Relaxed structures: In0.875Ga0.125As/AlAs0.25Sb0.75 on GaSb(001)

Each layer is strained to the substrate's lattice, and an alloy is one quasirandom cell.

A superlattice of the two layers (Al24As30Ga3In21Sb18), relaxed in r2SCAN:
96
Lattice="8.6394 0 0 0 8.6394 0 0 0 35.733" pbc="T T T"
In 0.037 4.247 0.612
In 0.007 0.074 0.663
Ga 4.287 4.314 0.702
In 4.318 8.638 0.756
As 6.405 4.308 2.049
As 2.238 4.297 2.125
As 2.136 0.026 2.221
As 6.508 0.018 2.197
In 6.489 6.447 3.625
In 2.176 2.183 3.732
In 6.466 2.199 3.667
In 2.152 6.46 3.653
As 4.329 6.477 5.142
As 4.349 2.164 5.231
As 8.612 2.174 5.21
As 8.632 6.464 5.164
In 8.614 4.341 6.71
In 4.345 4.354 6.699
In 4.346 8.607 6.7
In 8.61 8.616 6.712
As 2.163 4.322 8.165
As 2.172 8.638 8.193
As 6.476 4.42 8.257
As 6.462 8.533 8.286
In 2.184 2.181 9.687
In 6.462 2.175 9.681
In 2.178 6.461 9.686
Ga 6.459 6.455 9.684
As 4.422 6.381 11.14
As 8.534 6.473 11.057
As 8.638 2.162 11.155
As 4.33 2.261 11.232
Ga 4.359 4.342 12.607
In 8.605 4.347 12.62
In 4.346 8.617 12.594
In 8.614 8.609 12.605
As 2.268 4.352 13.978
As 6.374 4.331 14.088
As 2.166 8.611 14.066
As 6.473 8.631 14.131
In 2.185 2.184 15.503
In 6.453 2.159 15.611
In 2.199 6.457 15.575
In 6.441 6.486 15.644
As 4.277 2.143 17.129
As 0.039 2.16 17.07
As 0.03 6.484 17.092
As 4.288 6.496 17.199
Al 0.018 4.321 18.341
Al 0.102 0.004 18.396
Al 4.299 4.293 18.412
Al 4.207 0.028 18.485
As 2.121 0.022 19.887
Sb 6.507 0.019 19.87
Sb 2.13 4.311 19.923
Sb 6.507 4.3 19.889
Al 2.142 6.599 21.311
Al 2.052 2.057 21.368
Al 6.599 2.149 21.447
Al 6.489 6.487 21.387
Sb 4.307 2.141 22.828
As 0.023 2.138 22.851
Sb 0.016 6.494 22.91
Sb 4.297 6.499 22.889
Al -0.001 0.131 24.33
Al 0.016 4.183 24.308
Al 4.322 0.034 24.415
Al 4.305 4.286 24.389
Sb 2.138 0.062 25.908
Sb 6.502 0.062 25.912
Sb 2.137 4.253 25.913
Sb 6.501 4.257 25.912
Al 2.14 6.481 27.347
Al 6.499 6.495 27.372
Al 2.155 2.153 27.547
Al 6.481 2.14 27.566
As 0.016 2.128 28.896
As 4.3 2.135 28.879
Sb 0.016 6.505 28.912
Sb 4.303 6.498 28.892
Al 0.008 4.201 30.263
Al 4.312 4.186 30.277
Al 0.093 0.114 30.386
Al 4.218 0.131 30.367
As 2.163 0.077 31.816
Sb 6.467 0.062 31.831
Sb 2.15 4.275 31.806
Sb 6.491 4.254 31.799
Al 2.182 6.592 33.168
Al 2.081 2.081 33.335
Al 6.452 6.467 33.268
Al 6.578 2.169 33.44
Sb 0.027 6.505 34.7
As 0.036 2.136 34.751
Sb 4.302 2.223 34.84
Sb 4.287 6.415 34.808
